Relaxed structures from a DFT study of the reaction O-H* + ZrCl4 → O-ZrCl3* + HCl (first ligand exchange) on hydroxylated wurtzite ZnO(10-10), with 3.0 terminal OH, 3.0 bridging OH and 3.0 H2O per nm²

They can include metastable forms and reference structures, such as a clean host or a free molecule. Learned potentials proposed many of the starting structures, and made any amorphous part.

A slab (Cl3H31O80Zn64Zr), relaxed in r2SCAN+rVV10 with the first 88 atoms held:
179
Lattice="12.9027 0 0 0 10.3924 0 0 0 30" pbc="T T F"
H 1.854 4.167 6.003
H 8.318 4.17 6.008
H 1.847 9.373 6
H 8.319 9.37 6.008
H 6.069 4.037 6.57
H 12.515 4.037 6.569
H 6.075 9.238 6.571
H 12.517 9.236 6.568
O 1.286 4.003 6.761
O 5.088 4.026 6.765
O 7.744 4.007 6.762
O 11.533 4.026 6.764
O 1.282 9.206 6.76
O 5.092 9.226 6.764
O 7.747 9.205 6.763
O 11.533 9.224 6.76
H 4.942 3.122 7.176
H 11.389 3.121 7.174
H 4.946 8.321 7.171
H 11.388 8.32 7.169
H 1.544 2.453 7.562
H 7.999 2.456 7.565
H 1.546 7.647 7.561
H 8.002 7.651 7.565
O 4.84 1.925 8.349
O 11.291 1.925 8.347
Zn 1.596 5.087 8.326
Zn 8.048 5.091 8.327
O 4.841 7.121 8.347
O 11.292 7.121 8.347
Zn 1.595 10.286 8.326
Zn 8.048 10.287 8.33
Zn 4.858 0.016 8.387
Zn 11.307 0.016 8.384
O 1.598 1.899 8.387
O 8.049 1.902 8.389
Zn 4.857 5.212 8.388
Zn 11.308 5.212 8.388
O 1.599 7.095 8.386
O 8.051 7.097 8.39
Zn 3.285 2.573 9.286
Zn 6.37 2.577 9.334
Zn 9.738 2.574 9.289
Zn 12.822 2.575 9.333
O 3.223 4.545 9.29
O 9.675 4.546 9.292
Zn 3.287 7.769 9.285
Zn 6.372 7.772 9.333
Zn 9.739 7.77 9.288
Zn 12.823 7.772 9.332
O 3.223 9.742 9.289
O 9.676 9.742 9.292
O 0.008 4.541 9.365
O 6.46 4.542 9.366
O 0.007 9.737 9.365
O 6.46 9.737 9.367
O 3.217 1.942 11.145
O 9.669 1.943 11.146
O 3.217 7.139 11.144
O 9.669 7.139 11.147
O 0 1.941 11.18
O 6.451 1.942 11.181
Zn 0.002 5.164 11.217
Zn 3.221 5.161 11.169
Zn 6.453 5.164 11.218
Zn 9.673 5.161 11.171
O 0 7.138 11.18
O 6.451 7.138 11.181
Zn 0.001 10.359 11.217
Zn 3.221 10.357 11.169
Zn 6.452 10.36 11.218
Zn 9.673 10.357 11.171
Zn 1.617 2.58 12.08
Zn 4.825 2.575 12.082
Zn 8.068 2.58 12.08
Zn 11.278 2.576 12.082
O 1.624 4.546 12.136
O 4.824 4.545 12.131
O 8.075 4.546 12.136
O 11.277 4.545 12.132
Zn 1.617 7.776 12.079
Zn 4.826 7.771 12.081
Zn 8.068 7.777 12.08
Zn 11.279 7.772 12.082
O 1.623 9.742 12.136
O 4.824 9.74 12.131
O 8.075 9.743 12.136
O 11.276 9.74 12.132
O 1.63 7.148 13.933
O 11.316 7.15 13.937
Zn 1.623 0.013 13.981
O 1.581 1.983 13.962
O 4.833 1.959 13.956
O 8.042 1.959 13.955
O 11.29 1.97 13.96
Zn 1.576 5.182 14.005
Zn 4.82 5.18 13.986
Zn 8.046 5.18 13.989
Zn 11.291 5.184 13.984
O 8.067 7.15 13.963
O 4.876 7.152 13.965
Zn 4.85 10.376 13.985
Zn 8.046 10.381 13.987
Zn 11.296 10.391 13.976
Zn 3.213 2.591 14.88
Zn 6.441 2.568 14.928
Zn 9.66 2.559 14.892
Zn 12.885 2.597 14.933
O 9.671 4.536 14.893
O 3.199 4.564 14.917
O 6.437 4.551 14.924
Zn 0.026 7.796 14.864
Zn 3.239 7.781 14.862
Zn 9.699 7.787 14.852
O 6.451 9.726 14.921
O 0.012 9.775 14.904
O 3.226 9.754 14.895
O 9.674 9.753 14.874
O 12.872 4.573 14.994
Zn 6.475 7.752 14.957
Zn 3.328 0.017 16.738
Zn 12.839 0.064 16.746
O 3.188 1.978 16.726
O 9.665 1.966 16.75
Zn 9.689 5.161 16.716
O 0.094 7.146 16.7
O 9.81 7.114 16.683
O 3.261 7.154 16.709
Zn 9.724 10.383 16.725
O 6.427 1.922 16.787
O 12.847 2.042 16.83
Zn 3.259 5.192 16.77
Zn 6.327 5.161 16.786
Zn 6.408 10.336 16.794
Zn 12.768 5.209 16.858
O 6.54 7.121 16.864
O 8.018 4.43 17.608
Zn 11.387 7.866 17.636
O 8.09 9.592 17.624
O 1.617 9.79 17.634
O 11.294 9.76 17.642
Zn 4.81 2.608 17.71
O 1.577 4.535 17.728
O 4.791 4.521 17.742
Zn 8.237 7.627 17.744
Zn 1.675 7.793 17.675
Zn 4.863 7.81 17.708
O 4.836 9.712 17.72
Zn 8.054 2.403 17.811
Zn 1.602 2.504 17.792
Zn 11.227 2.611 17.819
O 11.156 4.595 17.9
H 8.106 4.733 18.531
H 8.104 10.195 18.465
H 1.665 10.323 18.479
H 1.552 4.883 18.638
H 11.16 0.43 18.851
H 4.736 0.526 18.931
H 4.648 5.708 18.92
O 8.228 1.08 19.212
O 11.014 1.31 19.322
O 1.935 1.402 19.326
O 4.576 1.431 19.324
O 4.513 6.623 19.309
O 9.075 6.658 19.284
O 11.951 7.001 19.313
H 0.039 6.964 19.422
O 1.765 7.003 19.428
H 3.591 1.436 19.519
H 3.538 6.686 19.485
H 10.058 1.3 19.563
Zr 10.837 5.428 19.942
H 7.72 1.253 20.009
H 1.381 1.615 20.084
H 8.64 6.842 20.127
H 1.773 7.603 20.181
Cl 9.089 3.704 20.364
Cl 12.799 4.047 20.458
Cl 10.548 6.307 22.148

A slab (Cl3H31O80Zn64Zr), relaxed in r2SCAN+rVV10 with the first 88 atoms held:
179
Lattice="12.9027 0 0 0 10.3924 0 0 0 30" pbc="T T F"
H 1.854 4.167 6.003
H 8.318 4.17 6.008
H 1.847 9.373 6
H 8.319 9.37 6.008
H 6.069 4.037 6.57
H 12.515 4.037 6.569
H 6.075 9.238 6.571
H 12.517 9.236 6.568
O 1.286 4.003 6.761
O 5.088 4.026 6.765
O 7.744 4.007 6.762
O 11.533 4.026 6.764
O 1.282 9.206 6.76
O 5.092 9.226 6.764
O 7.747 9.205 6.763
O 11.533 9.224 6.76
H 4.942 3.122 7.176
H 11.389 3.121 7.174
H 4.946 8.321 7.171
H 11.388 8.32 7.169
H 1.544 2.453 7.562
H 7.999 2.456 7.565
H 1.546 7.647 7.561
H 8.002 7.651 7.565
O 4.84 1.925 8.349
O 11.291 1.925 8.347
Zn 1.596 5.087 8.326
Zn 8.048 5.091 8.327
O 4.841 7.121 8.347
O 11.292 7.121 8.347
Zn 1.595 10.286 8.326
Zn 8.048 10.287 8.33
Zn 4.858 0.016 8.387
Zn 11.307 0.016 8.384
O 1.598 1.899 8.387
O 8.049 1.902 8.389
Zn 4.857 5.212 8.388
Zn 11.308 5.212 8.388
O 1.599 7.095 8.386
O 8.051 7.097 8.39
Zn 3.285 2.573 9.286
Zn 6.37 2.577 9.334
Zn 9.738 2.574 9.289
Zn 12.822 2.575 9.333
O 3.223 4.545 9.29
O 9.675 4.546 9.292
Zn 3.287 7.769 9.285
Zn 6.372 7.772 9.333
Zn 9.739 7.77 9.288
Zn 12.823 7.772 9.332
O 3.223 9.742 9.289
O 9.676 9.742 9.292
O 0.008 4.541 9.365
O 6.46 4.542 9.366
O 0.007 9.737 9.365
O 6.46 9.737 9.367
O 3.217 1.942 11.145
O 9.669 1.943 11.146
O 3.217 7.139 11.144
O 9.669 7.139 11.147
O 0 1.941 11.18
O 6.451 1.942 11.181
Zn 0.002 5.164 11.217
Zn 3.221 5.161 11.169
Zn 6.453 5.164 11.218
Zn 9.673 5.161 11.171
O 0 7.138 11.18
O 6.451 7.138 11.181
Zn 0.001 10.359 11.217
Zn 3.221 10.357 11.169
Zn 6.452 10.36 11.218
Zn 9.673 10.357 11.171
Zn 1.617 2.58 12.08
Zn 4.825 2.575 12.082
Zn 8.068 2.58 12.08
Zn 11.278 2.576 12.082
O 1.624 4.546 12.136
O 4.824 4.545 12.131
O 8.075 4.546 12.136
O 11.277 4.545 12.132
Zn 1.617 7.776 12.079
Zn 4.826 7.771 12.081
Zn 8.068 7.777 12.08
Zn 11.279 7.772 12.082
O 1.623 9.742 12.136
O 4.824 9.74 12.131
O 8.075 9.743 12.136
O 11.276 9.74 12.132
O 1.603 1.965 13.95
Zn 8.041 0.001 13.983
O 4.843 1.962 13.955
O 8.04 1.971 13.954
O 11.288 1.961 13.958
Zn 1.615 5.191 13.982
Zn 4.847 5.188 13.984
Zn 8.049 5.194 13.984
Zn 11.286 5.191 13.975
O 1.601 7.158 13.953
O 4.851 7.16 13.965
O 8.05 7.161 13.962
O 11.29 7.158 13.958
Zn 1.622 10.388 13.989
Zn 4.844 10.38 13.987
Zn 11.291 10.379 13.987
Zn 0.001 2.559 14.914
Zn 3.22 2.585 14.884
Zn 6.441 2.586 14.925
Zn 9.663 2.578 14.876
O 12.897 4.541 14.904
O 3.225 4.56 14.896
O 6.456 4.567 14.947
O 9.671 4.555 14.9
Zn 3.22 7.785 14.881
Zn 6.454 7.775 14.946
Zn 9.67 7.795 14.884
Zn 12.9 7.792 14.906
O 0.009 9.762 14.913
O 3.228 9.754 14.907
O 6.451 9.752 14.936
O 9.657 9.76 14.882
O 3.209 1.97 16.725
O 9.64 1.973 16.729
Zn 0.006 5.211 16.717
Zn 3.316 5.191 16.743
Zn 9.647 5.235 16.707
O 3.21 7.152 16.729
O 9.677 7.167 16.738
Zn 9.713 10.389 16.73
Zn 3.313 0.011 16.759
O 0.002 1.958 16.792
O 6.437 1.971 16.798
Zn 6.376 5.189 16.813
O 6.466 7.16 16.834
O 12.9 7.15 16.773
Zn 6.379 10.387 16.798
Zn 12.854 10.362 16.792
O 1.631 4.49 17.632
O 11.257 4.462 17.612
O 11.26 9.745 17.643
Zn 11.275 2.461 17.729
Zn 4.803 2.628 17.728
O 8.073 4.517 17.723
Zn 4.811 7.828 17.713
Zn 11.281 7.849 17.73
O 1.643 9.704 17.662
O 4.837 9.728 17.734
O 8.06 9.705 17.707
Zn 1.616 2.484 17.808
Zn 8.052 2.505 17.783
O 4.827 4.542 17.752
Zn 1.629 7.718 17.759
Zn 8.095 7.709 17.818
H 11.34 4.816 18.522
H 1.613 4.946 18.503
H 8.154 5.081 18.544
H 1.666 10.208 18.521
H 8.109 10.27 18.527
H 4.65 5.719 18.92
H 11.16 0.475 19.044
H 4.747 0.552 18.956
O 1.985 1.392 19.322
O 8.336 1.401 19.328
O 4.587 1.457 19.339
O 4.509 6.629 19.323
O 8.53 6.586 19.324
O 10.966 1.394 19.365
O 1.649 6.658 19.374
O 11.248 6.74 19.366
H 9.978 1.398 19.542
H 3.591 1.452 19.526
H 10.281 6.647 19.574
H 3.557 6.651 19.571
H 1.43 1.538 20.095
H 7.782 1.563 20.097
H 8.04 6.741 20.136
Cl 12.721 4.16 20.294
Zr 0.114 6.683 20.502
Cl 12.881 9.141 20.497
Cl 0.581 6.498 22.82

A slab (Cl3H31O80Zn64Zr), relaxed in r2SCAN+rVV10 with the first 88 atoms held:
179
Lattice="12.9027 0 0 0 10.3924 0 0 0 30" pbc="T T F"
H 1.854 4.167 6.003
H 8.318 4.17 6.008
H 1.847 9.373 6
H 8.319 9.37 6.009
H 6.069 4.037 6.57
H 12.515 4.037 6.569
H 6.075 9.238 6.571
H 12.516 9.236 6.568
O 1.286 4.004 6.761
O 5.088 4.026 6.765
O 7.744 4.007 6.762
O 11.533 4.026 6.764
O 1.282 9.206 6.76
O 5.092 9.226 6.764
O 7.748 9.205 6.763
O 11.533 9.224 6.76
H 4.942 3.122 7.176
H 11.389 3.121 7.174
H 4.946 8.321 7.171
H 11.388 8.32 7.169
H 1.544 2.453 7.562
H 7.999 2.456 7.565
H 1.546 7.647 7.561
H 8.002 7.651 7.565
O 4.84 1.925 8.349
O 11.291 1.925 8.347
Zn 1.596 5.087 8.326
Zn 8.048 5.091 8.327
O 4.842 7.121 8.347
O 11.292 7.121 8.347
Zn 1.596 10.286 8.326
Zn 8.048 10.287 8.33
Zn 4.858 0.016 8.388
Zn 11.308 0.016 8.384
O 1.598 1.9 8.387
O 8.049 1.902 8.39
Zn 4.858 5.212 8.388
Zn 11.308 5.212 8.388
O 1.599 7.095 8.386
O 8.051 7.097 8.39
Zn 3.285 2.573 9.286
Zn 6.37 2.577 9.334
Zn 9.738 2.574 9.288
Zn 12.822 2.575 9.333
O 3.223 4.545 9.29
O 9.675 4.546 9.292
Zn 3.287 7.769 9.285
Zn 6.372 7.772 9.333
Zn 9.739 7.77 9.288
Zn 12.823 7.772 9.332
O 3.223 9.742 9.289
O 9.676 9.742 9.292
O 0.008 4.541 9.365
O 6.46 4.542 9.366
O 0.007 9.737 9.365
O 6.46 9.737 9.367
O 3.217 1.942 11.145
O 9.669 1.943 11.146
O 3.217 7.139 11.144
O 9.669 7.139 11.147
O 0 1.941 11.18
O 6.451 1.942 11.182
Zn 0.002 5.164 11.217
Zn 3.221 5.161 11.169
Zn 6.453 5.164 11.218
Zn 9.673 5.161 11.171
O 0 7.138 11.18
O 6.451 7.138 11.181
Zn 0.001 10.359 11.217
Zn 3.221 10.357 11.169
Zn 6.452 10.36 11.218
Zn 9.673 10.357 11.171
Zn 1.617 2.58 12.08
Zn 4.825 2.576 12.082
Zn 8.068 2.58 12.08
Zn 11.278 2.576 12.082
O 1.624 4.546 12.136
O 4.824 4.545 12.131
O 8.075 4.546 12.136
O 11.277 4.545 12.132
Zn 1.617 7.776 12.079
Zn 4.826 7.771 12.081
Zn 8.068 7.777 12.08
Zn 11.279 7.772 12.082
O 1.624 9.742 12.136
O 4.824 9.74 12.131
O 8.075 9.743 12.136
O 11.276 9.74 12.132
Zn 1.591 0.001 13.983
O 1.589 1.971 13.953
O 4.836 1.961 13.958
O 8.055 1.965 13.95
O 11.296 1.961 13.955
Zn 1.598 5.193 13.984
Zn 4.834 5.191 13.974
Zn 8.066 5.191 13.982
Zn 11.299 5.188 13.985
O 1.601 7.161 13.961
O 4.838 7.158 13.957
O 8.052 7.158 13.954
O 11.304 7.16 13.964
Zn 4.839 10.378 13.986
Zn 8.073 10.388 13.989
Zn 11.296 10.38 13.987
Zn 3.211 2.578 14.877
Zn 6.452 2.559 14.913
Zn 9.672 2.585 14.883
Zn 12.893 2.585 14.926
O 6.445 4.541 14.904
O 0.005 4.566 14.945
O 3.221 4.555 14.901
O 9.677 4.56 14.897
Zn 0.004 7.775 14.943
Zn 3.219 7.794 14.887
Zn 6.447 7.791 14.906
Zn 9.673 7.785 14.88
O 0.001 9.753 14.936
O 3.206 9.76 14.882
O 6.46 9.762 14.912
O 9.68 9.754 14.906
O 3.188 1.972 16.729
O 9.662 1.97 16.724
Zn 3.197 5.235 16.709
Zn 6.457 5.212 16.717
Zn 9.767 5.19 16.743
O 3.227 7.167 16.741
O 9.663 7.151 16.728
Zn 3.26 10.387 16.732
Zn 9.766 0.012 16.758
O 6.453 1.957 16.791
O 12.889 1.97 16.799
Zn 12.829 5.188 16.812
O 0.014 7.16 16.83
O 6.447 7.151 16.774
Zn 6.402 10.361 16.79
Zn 12.832 10.387 16.798
O 4.807 4.462 17.615
O 8.081 4.487 17.632
O 4.809 9.745 17.643
Zn 4.823 2.459 17.727
Zn 11.255 2.628 17.729
O 1.621 4.517 17.72
Zn 4.829 7.849 17.737
Zn 11.263 7.827 17.713
O 1.609 9.704 17.708
O 8.094 9.706 17.66
O 11.289 9.728 17.734
Zn 1.6 2.509 17.783
Zn 8.068 2.481 17.806
O 11.279 4.543 17.752
Zn 1.642 7.707 17.817
Zn 8.081 7.72 17.753
H 4.892 4.815 18.525
H 8.063 4.942 18.503
H 1.701 5.093 18.538
H 8.118 10.21 18.519
H 1.658 10.272 18.527
H 11.108 5.715 18.915
H 11.198 0.551 18.955
H 4.71 0.48 19.05
O 1.885 1.4 19.326
O 8.435 1.39 19.321
O 11.037 1.457 19.339
O 2.054 6.567 19.316
O 10.973 6.625 19.325
O 4.513 1.399 19.367
O 4.806 6.74 19.375
O 8.107 6.661 19.367
H 3.525 1.401 19.542
H 10.042 1.452 19.525
H 3.846 6.639 19.591
H 10.025 6.649 19.58
H 7.881 1.535 20.095
H 1.33 1.559 20.095
H 1.543 6.71 20.118
Cl 6.273 4.165 20.304
Zr 6.585 6.685 20.506
Cl 6.426 9.14 20.495
Cl 7.134 6.503 22.806

A slab (Cl3H31O80Zn64Zr), relaxed in r2SCAN+rVV10 with the first 88 atoms held:
179
Lattice="12.9027 0 0 0 10.3924 0 0 0 30" pbc="T T F"
H 1.854 4.167 6.003
H 8.318 4.17 6.008
H 1.847 9.373 6
H 8.319 9.37 6.008
H 6.069 4.037 6.57
H 12.515 4.037 6.569
H 6.075 9.238 6.571
H 12.517 9.236 6.568
O 1.286 4.003 6.761
O 5.088 4.026 6.765
O 7.744 4.007 6.762
O 11.533 4.026 6.764
O 1.282 9.206 6.76
O 5.092 9.226 6.764
O 7.747 9.205 6.763
O 11.533 9.224 6.76
H 4.942 3.122 7.176
H 11.389 3.121 7.174
H 4.946 8.321 7.171
H 11.388 8.32 7.169
H 1.544 2.453 7.562
H 7.999 2.456 7.565
H 1.546 7.647 7.561
H 8.002 7.651 7.565
O 4.84 1.925 8.349
O 11.291 1.925 8.347
Zn 1.596 5.087 8.326
Zn 8.048 5.091 8.327
O 4.841 7.121 8.347
O 11.292 7.121 8.347
Zn 1.595 10.286 8.326
Zn 8.048 10.287 8.33
Zn 4.858 0.016 8.387
Zn 11.307 0.016 8.384
O 1.598 1.899 8.387
O 8.049 1.902 8.389
Zn 4.857 5.212 8.388
Zn 11.308 5.212 8.388
O 1.599 7.095 8.386
O 8.051 7.097 8.39
Zn 3.285 2.573 9.286
Zn 6.37 2.577 9.334
Zn 9.738 2.574 9.289
Zn 12.822 2.575 9.333
O 3.223 4.545 9.29
O 9.675 4.546 9.292
Zn 3.287 7.769 9.285
Zn 6.372 7.772 9.333
Zn 9.739 7.77 9.288
Zn 12.823 7.772 9.332
O 3.223 9.742 9.289
O 9.676 9.742 9.292
O 0.008 4.541 9.365
O 6.46 4.542 9.366
O 0.007 9.737 9.365
O 6.46 9.737 9.367
O 3.217 1.942 11.145
O 9.669 1.943 11.146
O 3.217 7.139 11.144
O 9.669 7.139 11.147
O 0 1.941 11.18
O 6.451 1.942 11.181
Zn 0.002 5.164 11.217
Zn 3.221 5.161 11.169
Zn 6.453 5.164 11.218
Zn 9.673 5.161 11.171
O 0 7.138 11.18
O 6.451 7.138 11.181
Zn 0.001 10.359 11.217
Zn 3.221 10.357 11.169
Zn 6.452 10.36 11.218
Zn 9.673 10.357 11.171
Zn 1.617 2.58 12.08
Zn 4.825 2.575 12.082
Zn 8.068 2.58 12.08
Zn 11.278 2.576 12.082
O 1.624 4.546 12.136
O 4.824 4.545 12.131
O 8.075 4.546 12.136
O 11.277 4.545 12.132
Zn 1.617 7.776 12.079
Zn 4.826 7.771 12.081
Zn 8.068 7.777 12.08
Zn 11.279 7.772 12.082
O 1.623 9.742 12.136
O 4.824 9.74 12.131
O 8.075 9.743 12.136
O 11.276 9.74 12.132
O 1.591 1.967 13.952
O 4.835 1.959 13.954
O 8.055 1.965 13.953
O 11.298 1.959 13.953
Zn 1.596 5.186 13.989
Zn 4.83 5.189 13.977
Zn 8.06 5.193 13.981
Zn 11.296 5.187 13.986
O 1.606 7.157 13.956
O 4.849 7.158 13.954
O 8.058 7.161 13.96
O 11.293 7.16 13.963
Zn 1.596 10.39 13.987
Zn 4.835 10.379 13.985
Zn 8.074 10.387 13.991
Zn 11.298 10.379 13.987
Zn 3.209 2.583 14.879
Zn 6.446 2.56 14.908
Zn 9.677 2.588 14.873
Zn 12.899 2.587 14.928
O 6.445 4.543 14.907
O 3.225 4.557 14.895
O 9.67 4.565 14.905
O 12.895 4.565 14.937
Zn 0.003 7.771 14.919
Zn 3.229 7.785 14.877
Zn 6.448 7.796 14.906
Zn 9.674 7.781 14.892
O 9.682 9.75 14.913
O 0.001 9.75 14.939
O 3.21 9.753 14.889
O 6.459 9.765 14.914
Zn 3.28 0.014 16.736
O 3.201 1.977 16.728
O 9.684 1.979 16.718
Zn 3.119 5.18 16.737
Zn 6.433 5.22 16.716
Zn 9.746 5.186 16.746
O 3.238 7.143 16.725
Zn 9.785 0.02 16.756
Zn 12.838 0.02 16.796
O 6.434 1.958 16.789
O 12.889 1.981 16.801
Zn 0.01 5.141 16.835
O 0.015 7.144 16.798
O 6.462 7.16 16.78
O 9.672 7.151 16.762
Zn 6.375 10.363 16.791
O 4.812 4.494 17.648
O 8.063 4.472 17.621
O 8.093 9.742 17.649
Zn 4.813 2.501 17.732
Zn 11.273 2.642 17.729
Zn 1.642 7.749 17.684
Zn 8.077 7.766 17.72
Zn 11.29 7.832 17.685
O 1.615 9.718 17.695
O 4.806 9.722 17.665
O 11.3 9.729 17.743
Zn 8.069 2.453 17.764
Zn 1.613 2.609 17.79
O 1.614 4.541 17.756
O 11.275 4.572 17.76
Zn 4.812 7.821 17.754
H 7.97 4.777 18.546
H 4.818 4.976 18.505
H 8.122 10.245 18.511
H 1.668 10.306 18.509
H 11.209 5.591 18.754
H 1.763 5.667 18.87
H 11.209 0.572 18.965
H 4.733 0.519 19.08
O 1.891 1.386 19.275
O 8.444 1.398 19.307
O 11.038 1.476 19.344
O 11.096 6.529 19.265
O 1.876 6.581 19.318
O 4.774 6.676 19.338
O 4.513 1.438 19.376
O 8.058 6.824 19.438
H 3.515 1.418 19.514
H 10.038 1.467 19.514
H 2.819 6.616 19.587
H 8.958 6.656 19.751
H 11.762 6.571 19.96
H 1.358 1.535 20.061
H 7.892 1.56 20.079
Cl 6.692 4.248 20.392
Zr 6.226 6.735 20.545
Cl 6.451 9.179 20.563
Cl 5.487 6.542 22.792
